Relaxed structures from a DFT study of the 180° domain wall on (11-20) in wurtzite Al0.917Ga0.083N

They can include metastable forms and reference structures, such as a clean host or a free molecule. Learned potentials proposed many of the starting structures, and made any amorphous part.

The alloy with the wall at one place (Al110Ga10N120), relaxed in r2SCAN+rVV10:
240
Lattice="9.9856 0 0.0002 0 10.7705 0 0.0003 2.6918 23.3947" pbc="T T T"
N 2.81 2.974 0.828
Al 4.726 2.995 0.83
N 7.814 2.973 0.819
Al 9.731 2.986 0.83
N 0.322 4.749 0.822
Al 2.235 4.74 0.827
Al 7.233 4.736 0.816
N 5.315 4.756 0.821
N 7.827 8.311 0.819
N 2.807 8.351 0.819
Al 4.721 8.358 0.82
Al 9.736 8.358 0.825
N 0.309 10.13 0.82
Al 2.227 10.116 0.82
N 5.275 10.116 0.776
Ga 7.254 10.121 0.825
Al 4.711 5.662 2.342
N 7.836 5.676 2.319
N 5.32 7.448 2.348
N 2.763 0.273 2.359
Ga 4.707 0.277 2.354
N 7.836 0.293 2.395
Al 9.727 0.273 2.357
N 0.326 2.066 2.357
Al 2.212 2.07 2.353
N 5.339 2.107 2.36
Al 7.227 2.07 2.351
N 2.82 5.661 2.354
Al 9.724 5.659 2.35
N 0.337 7.446 2.358
Al 2.225 7.449 2.352
Al 7.215 7.447 2.351
N 7.836 2.924 3.916
N 2.814 2.959 3.911
Al 4.713 2.964 3.915
Al 9.728 2.962 3.916
N 0.328 4.759 3.909
Al 2.23 4.758 3.911
N 5.261 4.762 3.903
Ga 7.213 4.758 3.914
N 2.824 8.347 3.909
Al 4.724 8.341 3.905
N 7.819 8.344 3.903
Al 9.717 8.346 3.907
N 0.322 10.139 3.916
Al 2.218 10.137 3.921
N 5.336 10.12 3.946
Al 7.232 10.139 3.925
N 5.335 7.425 5.43
N 0.332 2.063 5.468
Al 2.23 2.063 5.466
N 5.319 2.067 5.459
Al 7.223 2.059 5.469
N 2.813 5.658 5.469
Al 4.711 5.652 5.462
N 7.838 5.677 5.501
Al 9.728 5.655 5.465
Al 2.218 7.45 5.458
N 0.323 7.452 5.46
Al 7.231 7.456 5.462
N 2.824 11.039 5.466
Al 4.726 11.047 5.466
N 7.823 11.041 5.471
Al 9.719 11.042 5.466
N 2.825 2.964 7.019
Al 4.727 2.956 7.017
N 7.817 2.961 7.019
Al 9.719 2.959 7.02
N 5.336 4.737 6.983
N 0.321 4.752 7.019
Al 2.217 4.753 7.017
Al 7.232 4.756 7.025
N 2.768 8.35 7.019
Ga 4.72 8.357 7.018
N 7.818 8.356 7.013
Al 9.719 8.351 7.015
N 0.322 10.148 7.02
Al 2.22 10.153 7.021
N 5.338 10.194 7.024
Al 7.233 10.151 7.024
N 0.33 2.067 8.574
Al 2.231 2.067 8.572
N 5.319 2.074 8.578
Al 7.223 2.068 8.572
Ga 4.718 5.649 8.58
N 2.767 5.654 8.576
N 7.817 5.651 8.581
Al 9.719 5.651 8.574
N 0.313 7.449 8.569
Al 2.206 7.452 8.574
N 5.354 7.474 8.616
Al 7.243 7.452 8.566
N 2.825 11.043 8.573
N 7.82 11.049 8.576
Al 9.719 11.045 8.571
Al 4.726 11.052 8.58
N 2.827 2.964 10.128
Al 4.721 2.958 10.14
N 7.824 2.959 10.126
Al 9.716 2.959 10.132
N 0.327 4.746 10.127
Al 2.215 4.747 10.138
Al 7.228 4.745 10.133
N 2.819 8.354 10.118
Al 4.711 8.363 10.143
N 7.845 8.383 10.091
Al 9.729 8.356 10.127
N 0.337 10.145 10.12
Al 2.228 10.145 10.129
N 5.322 10.145 10.13
Al 7.217 10.153 10.127
N 5.34 4.73 10.173
N 0.329 7.436 11.647
Ga 7.244 7.432 11.649
Al 9.724 11.062 11.644
Al 2.241 2.039 11.656
Al 7.229 2.046 11.655
N 0.323 2.053 11.66
N 5.313 2.053 11.665
N 7.83 5.625 11.661
N 2.808 5.656 11.661
Al 4.723 5.672 11.666
Al 9.74 5.671 11.656
Al 2.246 7.427 11.651
N 5.253 7.448 11.676
N 2.82 11.046 11.66
Al 4.738 11.062 11.66
N 7.806 11.053 11.658
Al 0.426 2.987 13.293
N 2.341 2.966 13.295
Al 5.415 2.987 13.299
N 7.33 2.972 13.293
Al 2.912 4.734 13.303
N 4.828 4.748 13.3
Al 7.921 4.73 13.307
N 9.838 4.747 13.294
Al 0.425 8.359 13.285
N 2.341 8.354 13.294
Al 5.405 8.372 13.306
N 7.31 8.381 13.335
Al 2.928 10.117 13.296
N 4.839 10.138 13.296
Al 7.905 10.133 13.3
N 9.817 10.111 13.26
Al 2.943 2.07 14.824
N 4.834 2.066 14.827
Al 7.914 2.069 14.824
N 9.802 2.11 14.828
Al 0.436 5.65 14.823
N 2.329 5.659 14.83
Al 5.426 5.655 14.82
N 7.321 5.655 14.827
Al 2.94 7.443 14.818
N 4.829 7.442 14.827
Al 7.915 7.445 14.83
N 9.802 7.423 14.788
N 2.387 11.044 14.831
Al 5.428 11.047 14.823
Ga 0.444 11.052 14.822
N 7.322 11.051 14.83
Al 0.432 2.972 16.387
N 2.334 2.963 16.378
Al 5.425 2.966 16.38
N 7.325 2.966 16.382
Al 2.928 4.758 16.383
N 4.829 4.756 16.372
Al 7.92 4.758 16.383
N 9.822 4.764 16.384
Ga 0.44 8.342 16.385
N 2.389 8.349 16.379
Al 5.425 8.345 16.377
N 7.325 8.342 16.389
Al 2.952 10.145 16.39
N 4.848 10.144 16.384
Al 7.899 10.144 16.388
N 9.787 10.165 16.419
Al 2.926 2.067 17.933
N 4.826 2.068 17.925
Al 7.92 2.068 17.931
N 9.823 2.07 17.937
Al 0.433 5.643 17.942
Al 5.425 5.644 17.924
N 2.33 5.652 17.935
N 7.325 5.652 17.937
Al 2.929 7.443 17.941
N 4.821 7.425 17.904
Al 7.922 7.444 17.938
Al 0.433 11.05 17.947
N 2.332 11.042 17.93
N 7.322 11.046 17.943
Al 5.425 11.052 17.933
N 9.814 7.422 17.977
Al 0.432 2.958 19.492
N 2.33 2.956 19.49
Al 5.423 2.955 19.479
N 7.325 2.963 19.483
N 4.813 4.735 19.452
N 9.83 4.75 19.496
Al 2.918 4.752 19.488
Al 7.931 4.752 19.482
N 2.334 8.349 19.489
Al 0.433 8.351 19.498
Ga 5.433 8.36 19.488
N 7.383 8.352 19.495
Al 2.918 10.148 19.489
N 9.832 10.148 19.497
N 4.811 10.196 19.489
Al 7.932 10.153 19.489
N 2.329 5.653 21.046
Ga 5.435 5.652 21.049
N 7.38 5.664 21.039
N 2.327 11.046 21.046
N 7.322 11.045 21.045
Al 2.928 12.834 21.048
N 4.822 12.838 21.035
Al 7.924 12.833 21.035
N 9.817 12.83 21.045
Al 0.436 5.652 21.052
Al 2.91 7.448 21.053
N 9.837 7.446 21.054
N 4.791 7.468 21.081
Al 7.948 7.452 21.052
Al 0.437 11.044 21.054
Al 5.425 11.053 21.053
N 7.321 2.998 22.533
Al 0.417 2.979 22.575
N 2.332 2.966 22.579
Al 5.41 2.982 22.56
Al 2.906 4.733 22.582
N 4.815 4.729 22.615
Al 7.928 4.744 22.574
N 9.84 4.748 22.587
Al 0.426 8.368 22.581
N 2.336 8.358 22.584
Al 5.416 8.378 22.583
N 7.332 8.352 22.57
Al 2.913 10.121 22.571
N 4.831 10.137 22.575
Al 7.918 10.113 22.564
N 9.834 10.13 22.576

The alloy with the wall at one place (Al110Ga10N120), relaxed in r2SCAN+rVV10:
240
Lattice="9.9856 0 0.0001 0 10.7705 -0.0002 0 2.6913 23.3949" pbc="T T T"
N 2.812 2.973 0.813
Al 4.725 2.983 0.822
N 7.802 2.966 0.819
Al 9.719 2.991 0.814
Al 2.233 4.737 0.823
N 5.303 4.745 0.826
Al 7.218 4.727 0.831
N 0.314 4.751 0.811
N 2.816 8.357 0.815
Al 4.726 8.366 0.818
Al 9.73 8.365 0.817
N 0.332 10.118 0.786
Al 2.241 10.124 0.817
N 5.298 10.132 0.814
Al 7.212 10.126 0.823
N 7.819 8.378 0.857
N 2.821 0.277 2.348
Al 4.714 0.274 2.343
Ga 9.7 0.284 2.346
N 0.341 2.113 2.349
Al 2.228 2.068 2.345
N 5.308 2.063 2.35
Al 7.199 2.071 2.348
Al 4.713 5.654 2.347
N 7.813 5.66 2.35
Al 9.71 5.651 2.341
N 0.345 7.424 2.317
Al 2.231 7.446 2.343
N 5.309 7.442 2.343
Al 7.2 7.443 2.349
N 7.755 0.278 2.357
N 2.821 5.655 2.352
N 2.818 2.965 3.905
Al 4.717 2.965 3.902
N 7.809 2.965 3.9
Al 9.711 2.973 3.908
N 0.32 4.765 3.905
Al 2.221 4.758 3.905
N 5.315 4.755 3.896
Al 7.216 4.759 3.905
N 2.817 8.342 3.906
Al 4.717 8.345 3.897
N 7.753 8.349 3.907
Ga 9.702 8.342 3.909
Al 2.243 10.144 3.909
N 5.294 10.143 3.905
Al 7.191 10.146 3.913
N 0.354 10.166 3.943
N 5.315 2.067 5.449
Al 4.716 5.643 5.447
N 5.319 7.425 5.426
N 0.321 2.071 5.457
Al 2.223 2.068 5.457
Al 7.216 2.067 5.452
Al 9.71 5.645 5.463
N 2.817 5.651 5.46
N 7.813 5.654 5.456
N 0.329 7.423 5.501
Al 2.22 7.444 5.458
Al 7.212 7.444 5.465
N 2.82 11.045 5.465
N 7.811 11.044 5.453
Al 4.716 11.051 5.455
Al 9.71 11.051 5.47
N 2.817 2.963 7.012
Al 4.719 2.955 7.004
N 7.811 2.956 7.006
Al 9.711 2.959 7.012
N 5.33 4.734 6.976
N 0.312 4.751 7.017
Al 2.21 4.752 7.007
Al 7.225 4.752 7.008
N 2.759 8.351 7.019
Ga 4.708 8.359 7.01
N 7.808 8.351 7.01
Al 9.71 8.352 7.021
N 0.309 10.15 7.021
Al 7.226 10.149 7.01
Al 2.209 10.153 7.013
N 5.332 10.195 7.01
N 0.33 2.06 8.561
Al 2.221 2.064 8.568
N 5.315 2.067 8.564
Al 7.211 2.062 8.561
Ga 4.707 5.649 8.573
N 2.763 5.659 8.566
N 7.813 5.658 8.563
Al 9.707 5.656 8.573
N 0.306 7.449 8.577
Al 7.231 7.449 8.571
Al 2.194 7.451 8.579
N 5.349 7.465 8.603
N 2.82 11.045 8.566
N 7.814 11.046 8.57
Al 9.708 11.047 8.579
Al 4.714 11.051 8.572
N 2.803 2.974 10.097
Al 4.72 2.976 10.093
N 7.828 2.99 10.058
Al 9.737 2.985 10.088
Al 2.217 4.736 10.103
N 5.323 4.722 10.141
Al 7.234 4.743 10.099
N 0.306 4.755 10.106
N 2.806 8.353 10.099
Al 4.721 8.373 10.105
N 7.81 8.357 10.1
Al 9.72 8.374 10.103
N 0.317 10.136 10.102
Al 2.235 10.121 10.093
N 5.3 10.133 10.093
Al 7.217 10.113 10.086
Al 2.896 2.042 11.738
N 4.809 2.027 11.709
Ga 7.903 2.038 11.74
N 9.89 2.063 11.722
Al 0.411 5.681 11.744
N 2.325 5.665 11.737
Al 5.415 5.684 11.749
N 7.334 5.666 11.743
Al 2.909 7.426 11.74
N 4.824 7.443 11.735
Al 7.906 7.433 11.736
N 9.822 7.447 11.742
N 2.339 11.039 11.735
Al 5.396 11.045 11.737
N 7.309 11.006 11.736
Al 0.428 11.056 11.741
N 7.297 8.37 13.238
Al 0.437 2.968 13.27
N 2.331 2.967 13.276
Ga 5.412 2.966 13.274
N 7.352 2.984 13.312
Al 2.914 4.761 13.267
N 4.797 4.798 13.274
Al 7.931 4.764 13.27
N 9.821 4.758 13.276
Al 0.44 8.355 13.262
N 2.33 8.351 13.269
Al 5.408 8.35 13.264
Al 2.924 10.141 13.268
N 4.814 10.138 13.27
Al 7.919 10.139 13.268
N 9.812 10.14 13.269
Al 2.91 2.061 14.834
Al 7.925 2.059 14.845
N 9.823 2.064 14.826
N 7.302 5.614 14.83
Al 0.437 5.651 14.831
N 2.331 5.654 14.83
Al 5.407 5.659 14.833
Al 2.92 7.45 14.828
Ga 7.921 7.45 14.83
N 4.823 7.452 14.821
N 9.871 7.453 14.825
Al 0.425 11.039 14.823
N 2.32 11.037 14.821
Al 5.418 11.032 14.822
N 7.322 11.038 14.825
N 4.804 2.039 14.87
N 4.804 10.12 16.346
Al 0.424 2.965 16.38
N 2.318 2.966 16.381
Al 5.417 2.968 16.386
N 7.32 2.958 16.39
Al 2.92 4.755 16.382
N 4.82 4.756 16.38
Al 7.912 4.751 16.386
N 9.813 4.759 16.38
N 2.33 8.348 16.382
Al 5.408 8.342 16.375
Al 0.437 8.35 16.384
N 7.303 8.371 16.422
Al 2.911 10.143 16.376
Al 7.925 10.146 16.378
N 9.823 10.141 16.377
Al 2.909 2.072 17.937
N 4.804 2.115 17.942
Al 7.924 2.075 17.942
N 9.822 2.071 17.935
Al 5.415 5.647 17.935
Al 0.424 5.652 17.935
N 2.323 5.651 17.936
N 7.319 5.658 17.936
Al 2.911 7.446 17.936
N 4.804 7.425 17.903
Al 7.925 7.447 17.939
N 9.823 7.449 17.932
Al 0.424 11.044 17.933
N 2.324 11.044 17.931
Ga 5.423 11.049 17.931
N 7.377 11.045 17.934
Al 0.425 2.967 19.488
N 2.322 2.966 19.493
Al 5.417 2.973 19.497
N 7.319 2.969 19.49
Al 2.919 4.758 19.49
N 4.823 4.764 19.495
Al 7.913 4.76 19.488
N 9.814 4.76 19.49
Al 0.424 8.345 19.491
N 2.324 8.342 19.492
Ga 5.425 8.339 19.496
N 7.379 8.347 19.499
Al 2.899 10.143 19.488
Al 7.939 10.145 19.485
N 9.834 10.146 19.493
N 4.786 10.161 19.523
Al 0.427 5.653 21.049
N 2.318 5.653 21.044
N 7.317 5.652 21.044
N 9.821 7.443 21.048
Al 0.438 11.051 21.048
N 2.325 11.051 21.045
N 7.296 11.069 20.998
Al 2.924 12.837 21.045
N 4.816 12.839 21.045
Al 7.917 12.844 21.044
N 9.81 12.835 21.039
Al 5.421 5.647 21.056
Al 2.913 7.442 21.051
N 4.797 7.415 21.085
Al 7.931 7.432 21.053
Al 5.408 11.052 21.054
Al 0.422 2.985 22.563
N 2.338 2.974 22.573
Al 5.403 2.981 22.574
N 7.322 2.966 22.578
Al 2.914 4.737 22.571
N 4.831 4.744 22.582
Al 7.902 4.731 22.575
N 9.819 4.745 22.577
N 7.307 8.309 22.575
Al 0.427 8.367 22.572
N 2.339 8.355 22.58
Al 5.395 8.359 22.583
Al 2.909 10.123 22.571
N 4.831 10.13 22.577
Ga 7.886 10.119 22.563
N 9.871 10.138 22.579

The alloy with the wall at one place (Al110Ga10N120), relaxed in r2SCAN+rVV10:
240
Lattice="9.9856 0 0 0 10.7705 0 0.0002 2.6908 23.395" pbc="T T T"
N 2.812 2.973 0.813
Al 4.725 2.982 0.821
N 7.802 2.965 0.819
Al 9.719 2.991 0.814
Al 2.233 4.736 0.823
N 5.303 4.744 0.826
Al 7.218 4.727 0.831
N 0.315 4.75 0.811
N 2.817 8.357 0.816
Al 4.726 8.365 0.817
Al 9.73 8.365 0.817
N 0.332 10.118 0.787
Al 2.241 10.123 0.817
N 5.298 10.131 0.814
Al 7.212 10.126 0.823
N 7.819 8.378 0.857
N 2.821 0.276 2.349
Al 4.714 0.273 2.343
Ga 9.7 0.283 2.346
N 0.341 2.112 2.349
Al 2.228 2.068 2.345
N 5.308 2.062 2.349
Al 7.2 2.071 2.348
Al 4.713 5.653 2.345
N 7.814 5.659 2.349
Al 9.71 5.651 2.341
N 0.345 7.423 2.317
Al 2.231 7.445 2.343
N 5.309 7.441 2.341
Al 7.2 7.442 2.349
N 7.755 0.277 2.357
N 2.822 5.654 2.353
N 2.818 2.964 3.905
Al 4.717 2.964 3.901
N 7.81 2.965 3.9
Al 9.712 2.972 3.909
N 0.32 4.764 3.905
Al 2.222 4.757 3.907
N 5.315 4.754 3.894
Al 7.216 4.759 3.905
N 2.817 8.341 3.906
Al 4.717 8.343 3.896
N 7.753 8.349 3.906
Ga 9.702 8.341 3.91
Al 2.243 10.143 3.91
N 5.293 10.142 3.905
Al 7.191 10.146 3.914
N 0.354 10.165 3.943
N 5.314 2.067 5.448
Al 4.716 5.643 5.443
N 5.32 7.423 5.423
N 0.32 2.071 5.46
Al 2.222 2.066 5.455
Al 7.215 2.066 5.45
N 2.817 5.649 5.463
Al 9.71 5.645 5.462
N 7.814 5.653 5.455
N 0.329 7.424 5.503
Al 2.219 7.442 5.457
Al 7.212 7.443 5.463
N 2.819 11.043 5.467
N 7.81 11.043 5.455
Al 4.715 11.051 5.453
Al 9.708 11.051 5.469
N 2.82 2.966 7.011
Al 4.713 2.954 7.005
N 7.816 2.96 7.004
Al 9.708 2.961 7.019
N 0.317 4.746 7.014
Al 2.209 4.75 7.016
N 5.336 4.727 6.968
Al 7.225 4.75 7.011
N 2.761 8.351 7.018
Ga 4.703 8.361 7.008
N 7.812 8.356 7.008
Al 9.706 8.354 7.027
N 0.313 10.146 7.02
Al 2.205 10.149 7.019
Al 7.222 10.147 7.016
N 5.334 10.188 7.008
Al 2.235 2.045 8.541
Al 7.218 2.044 8.528
N 0.316 2.059 8.546
N 5.3 2.059 8.537
Ga 4.739 5.665 8.536
N 7.807 5.663 8.54
Al 9.724 5.672 8.543
Al 7.245 7.433 8.542
N 2.807 11.048 8.547
Al 4.723 11.066 8.544
N 7.806 11.053 8.55
Al 9.721 11.068 8.549
N 2.75 5.657 8.559
N 0.29 7.446 8.561
Al 2.204 7.428 8.551
N 5.339 7.459 8.571
N 7.309 2.994 10.146
Al 0.427 2.989 10.181
N 2.335 2.969 10.178
Al 5.399 2.975 10.179
Al 2.898 4.736 10.197
N 4.807 4.727 10.227
Al 7.903 4.746 10.183
N 9.819 4.749 10.187
Al 0.405 8.371 10.196
N 2.323 8.355 10.184
Al 5.422 8.376 10.198
N 7.34 8.355 10.182
Al 2.91 10.116 10.184
N 4.826 10.129 10.174
Al 7.908 10.119 10.183
N 9.823 10.139 10.186
N 4.803 2.033 11.681
Al 2.913 2.058 11.709
Ga 7.934 2.059 11.704
N 9.876 2.061 11.715
Al 0.425 5.66 11.714
N 2.313 5.663 11.721
Al 5.42 5.666 11.718
N 7.317 5.66 11.719
Al 2.922 7.447 11.708
Al 7.919 7.449 11.709
N 9.811 7.448 11.725
N 4.817 7.451 11.712
Al 0.441 11.035 11.712
N 2.329 11.035 11.715
Al 5.41 11.03 11.706
N 7.298 11.005 11.713
N 7.301 8.365 13.236
Al 0.435 2.966 13.279
N 2.336 2.962 13.273
Ga 5.413 2.964 13.274
N 7.358 2.979 13.307
Al 2.911 4.763 13.273
N 4.801 4.803 13.273
Al 7.926 4.765 13.273
N 9.824 4.761 13.274
N 2.336 8.348 13.268
Al 5.405 8.35 13.269
Al 0.438 8.351 13.269
Al 2.922 10.143 13.272
N 4.819 10.145 13.267
Al 7.915 10.143 13.271
N 9.816 10.143 13.268
Al 2.911 2.062 14.832
Al 7.924 2.06 14.842
N 9.823 2.063 14.829
N 7.302 5.615 14.83
Al 0.435 5.651 14.83
N 2.33 5.654 14.832
Al 5.407 5.659 14.831
Al 2.919 7.451 14.826
N 4.823 7.452 14.822
Ga 7.92 7.452 14.829
N 9.871 7.451 14.827
Al 0.425 11.038 14.822
N 2.32 11.038 14.821
Al 5.418 11.032 14.819
N 7.322 11.039 14.825
N 4.805 2.04 14.868
N 4.804 10.121 16.346
Al 0.424 2.965 16.382
N 2.319 2.965 16.381
Al 5.418 2.969 16.385
N 7.32 2.958 16.389
Al 2.92 4.755 16.383
N 4.821 4.756 16.38
Al 7.912 4.751 16.386
N 9.813 4.758 16.381
N 2.33 8.348 16.383
Al 5.408 8.343 16.376
Al 0.437 8.35 16.386
N 7.303 8.372 16.423
Al 2.911 10.143 16.377
Al 7.926 10.146 16.378
N 9.823 10.141 16.377
Al 2.909 2.072 17.937
N 4.804 2.115 17.941
Al 7.924 2.075 17.942
N 9.822 2.071 17.936
Al 5.416 5.647 17.934
Al 0.424 5.652 17.935
N 2.323 5.651 17.937
N 7.32 5.658 17.936
Al 2.911 7.446 17.936
N 4.804 7.426 17.903
Al 7.925 7.447 17.939
N 9.824 7.448 17.933
Al 0.424 11.044 17.933
N 2.324 11.044 17.931
Ga 5.424 11.049 17.931
N 7.377 11.046 17.934
Al 0.425 2.967 19.489
N 2.323 2.965 19.493
Al 5.417 2.973 19.496
N 7.319 2.969 19.489
Al 2.92 4.758 19.49
N 4.823 4.764 19.495
Al 7.913 4.76 19.488
N 9.814 4.76 19.49
Al 0.424 8.345 19.491
N 2.324 8.342 19.492
Ga 5.425 8.339 19.496
N 7.379 8.347 19.499
Al 2.899 10.143 19.488
Al 7.939 10.145 19.485
N 9.834 10.146 19.494
N 4.786 10.161 19.523
Al 0.427 5.653 21.049
N 2.318 5.653 21.044
N 7.317 5.652 21.044
N 9.821 7.443 21.049
Al 0.438 11.051 21.048
N 2.325 11.051 21.045
N 7.297 11.069 20.998
Al 2.924 12.837 21.045
N 4.817 12.839 21.044
Al 7.917 12.844 21.044
N 9.81 12.834 21.039
Al 5.421 5.647 21.056
Al 2.913 7.441 21.051
N 4.798 7.415 21.084
Al 7.931 7.432 21.053
Al 5.408 11.052 21.054
Al 0.422 2.984 22.564
N 2.339 2.973 22.573
Al 5.403 2.981 22.573
N 7.322 2.966 22.578
Al 2.914 4.737 22.571
N 4.831 4.743 22.582
Al 7.902 4.731 22.575
N 9.819 4.745 22.577
N 7.308 8.309 22.575
Al 0.427 8.367 22.572
N 2.34 8.354 22.581
Al 5.395 8.359 22.583
Al 2.909 10.122 22.571
N 4.832 10.129 22.576
Ga 7.886 10.118 22.562
N 9.871 10.137 22.579

The alloy with the wall at one place (Al110Ga10N120), relaxed in r2SCAN+rVV10:
240
Lattice="9.9856 0 0 0 10.7705 0 0.0002 2.6908 23.395" pbc="T T T"
N 2.819 2.973 0.816
Al 4.732 2.983 0.825
N 7.809 2.966 0.822
Al 9.727 2.991 0.817
Al 2.24 4.737 0.826
N 5.311 4.745 0.83
Al 7.225 4.727 0.834
N 0.322 4.75 0.814
N 2.824 8.357 0.819
Al 4.733 8.366 0.821
Al 9.737 8.365 0.82
N 0.339 10.118 0.789
Al 2.249 10.123 0.82
N 5.306 10.131 0.817
Al 7.219 10.126 0.826
N 7.826 8.378 0.86
Al 4.721 0.273 2.346
Ga 9.708 0.283 2.349
Al 2.236 2.068 2.348
Al 4.72 5.654 2.35
Al 9.717 5.651 2.344
N 0.352 7.423 2.32
Al 2.238 7.446 2.346
N 5.317 7.442 2.345
N 2.828 0.277 2.351
N 7.763 0.278 2.359
N 0.348 2.112 2.352
N 5.316 2.063 2.353
Al 7.207 2.071 2.351
N 2.829 5.655 2.355
N 7.821 5.659 2.352
Al 7.208 7.442 2.352
N 2.826 2.965 3.908
Al 4.725 2.966 3.906
N 7.817 2.965 3.903
Al 9.719 2.973 3.912
N 0.327 4.764 3.908
Al 2.229 4.758 3.908
N 5.323 4.755 3.899
Al 7.223 4.759 3.908
N 2.825 8.342 3.909
Al 4.725 8.345 3.9
N 7.76 8.349 3.909
Ga 9.71 8.342 3.912
Al 2.251 10.144 3.912
N 5.302 10.143 3.909
Al 7.199 10.146 3.916
N 0.362 10.165 3.946
Al 4.724 5.644 5.45
N 5.327 7.425 5.428
N 0.329 2.071 5.461
Al 2.231 2.068 5.46
N 5.323 2.068 5.453
Al 7.224 2.067 5.454
Al 9.717 5.645 5.466
N 2.825 5.651 5.463
N 7.821 5.654 5.459
N 0.337 7.423 5.503
Al 2.228 7.444 5.46
Al 7.22 7.444 5.467
N 2.828 11.046 5.468
N 7.819 11.044 5.455
Al 4.724 11.052 5.458
Al 9.718 11.051 5.473
N 2.826 2.964 7.015
Al 4.728 2.955 7.009
N 7.821 2.958 7.006
Al 9.72 2.958 7.018
N 0.32 4.749 7.019
N 5.338 4.735 6.979
Al 2.219 4.753 7.011
Al 7.234 4.753 7.012
N 2.768 8.352 7.02
Ga 4.717 8.358 7.014
N 7.817 8.352 7.011
Al 9.719 8.351 7.026
N 0.319 10.149 7.022
Al 7.234 10.15 7.014
Al 2.218 10.154 7.018
N 5.34 10.194 7.014
N 0.335 2.063 8.568
Al 2.233 2.065 8.567
N 5.32 2.074 8.57
Al 7.223 2.065 8.556
Ga 4.718 5.648 8.572
N 2.766 5.656 8.57
N 7.817 5.654 8.567
Al 9.718 5.653 8.571
N 0.31 7.452 8.582
Al 2.205 7.454 8.576
N 5.354 7.472 8.607
Al 7.243 7.451 8.568
N 2.827 11.041 8.571
N 7.819 11.042 8.573
Al 9.719 11.043 8.576
Al 4.728 11.051 8.573
N 2.82 2.97 10.122
Al 4.714 2.963 10.124
N 7.848 2.989 10.074
Al 9.732 2.965 10.124
N 0.326 4.756 10.129
Al 2.213 4.754 10.133
Al 7.23 4.762 10.13
N 7.825 8.348 10.123
N 2.827 8.351 10.12
Al 4.719 8.357 10.137
Al 9.714 8.352 10.137
N 0.338 10.136 10.122
Al 2.228 10.14 10.125
N 5.323 10.141 10.122
Al 7.219 10.13 10.12
N 5.342 4.729 10.171
N 5.277 2.035 11.636
Ga 7.259 2.037 11.635
Al 7.224 7.428 11.645
N 7.837 11 11.648
Al 2.243 2.045 11.656
N 0.324 2.054 11.657
N 2.807 5.664 11.654
Al 4.723 5.683 11.658
N 7.817 5.668 11.662
Al 9.734 5.681 11.657
N 0.325 7.446 11.662
Al 2.242 7.432 11.651
N 5.306 7.443 11.656
N 2.807 11.043 11.659
Al 4.723 11.046 11.651
Al 9.746 11.052 11.655
Al 0.417 2.98 13.299
N 2.337 2.971 13.299
Ga 5.387 2.987 13.316
N 7.369 2.98 13.319
Al 2.901 4.743 13.3
Al 7.923 4.743 13.298
N 4.807 4.795 13.305
N 9.839 4.754 13.296
Al 0.44 8.37 13.298
N 2.353 8.354 13.291
Al 5.405 8.369 13.295
N 7.316 8.374 13.264
Al 2.915 10.124 13.302
N 4.831 10.135 13.29
Al 7.921 10.12 13.3
N 9.838 10.13 13.3
Al 2.914 2.059 14.833
Al 7.93 2.056 14.837
N 9.823 2.058 14.834
N 7.305 5.616 14.833
Al 0.444 5.652 14.829
N 2.332 5.659 14.836
Al 5.417 5.663 14.834
Al 2.931 7.448 14.827
N 4.827 7.449 14.827
Ga 7.93 7.446 14.829
N 9.873 7.447 14.831
Al 0.436 11.04 14.826
N 2.323 11.041 14.828
Al 5.427 11.033 14.819
N 7.324 11.04 14.827
N 4.802 2.033 14.88
N 4.811 10.121 16.348
Al 0.429 2.965 16.385
N 2.323 2.965 16.385
Al 5.423 2.969 16.393
N 7.325 2.956 16.389
Al 7.918 4.749 16.39
Al 2.926 4.755 16.387
N 4.827 4.757 16.384
N 9.818 4.758 16.383
Al 0.444 8.35 16.39
N 2.337 8.347 16.384
Al 5.416 8.343 16.381
N 7.31 8.37 16.425
Al 2.918 10.142 16.383
Al 7.932 10.145 16.382
N 9.829 10.14 16.382
Al 2.914 2.072 17.94
N 4.809 2.114 17.947
Al 7.93 2.074 17.943
N 9.828 2.07 17.939
Al 5.421 5.646 17.938
Al 0.43 5.651 17.938
N 2.329 5.65 17.94
N 7.325 5.657 17.938
Al 2.917 7.446 17.939
N 4.81 7.425 17.907
Al 7.932 7.446 17.942
N 9.83 7.447 17.936
Al 0.43 11.043 17.936
N 2.33 11.044 17.934
Ga 5.43 11.048 17.934
N 7.383 11.045 17.937
Al 0.431 2.967 19.492
N 2.329 2.965 19.496
Al 5.423 2.973 19.5
N 7.325 2.968 19.492
Al 2.926 4.758 19.493
N 4.829 4.764 19.499
Al 7.919 4.759 19.491
N 9.82 4.76 19.493
Al 0.431 8.345 19.494
N 2.33 8.342 19.495
Ga 5.432 8.338 19.5
N 7.386 8.347 19.503
Al 2.905 10.143 19.492
Al 7.945 10.145 19.488
N 9.84 10.145 19.497
N 4.792 10.161 19.527
N 2.324 5.653 21.047
N 7.323 5.652 21.047
N 2.332 11.051 21.048
N 7.303 11.069 21.001
Al 2.931 12.837 21.049
N 4.823 12.839 21.048
Al 7.923 12.843 21.047
N 9.817 12.834 21.042
Al 5.428 5.647 21.059
Al 0.434 5.652 21.052
Al 2.92 7.441 21.054
N 4.804 7.415 21.088
Al 7.938 7.432 21.056
N 9.828 7.442 21.052
Al 0.444 11.05 21.051
Al 5.415 11.052 21.057
Al 0.429 2.984 22.567
N 2.345 2.974 22.576
Al 5.41 2.981 22.577
N 7.329 2.966 22.581
Al 2.921 4.737 22.574
N 4.838 4.743 22.586
Al 7.909 4.731 22.578
N 9.826 4.745 22.58
N 7.314 8.308 22.578
Al 0.434 8.367 22.575
N 2.346 8.354 22.584
Al 5.402 8.359 22.586
Al 2.916 10.122 22.574
N 4.838 10.129 22.58
Ga 7.893 10.118 22.565
N 9.878 10.137 22.582
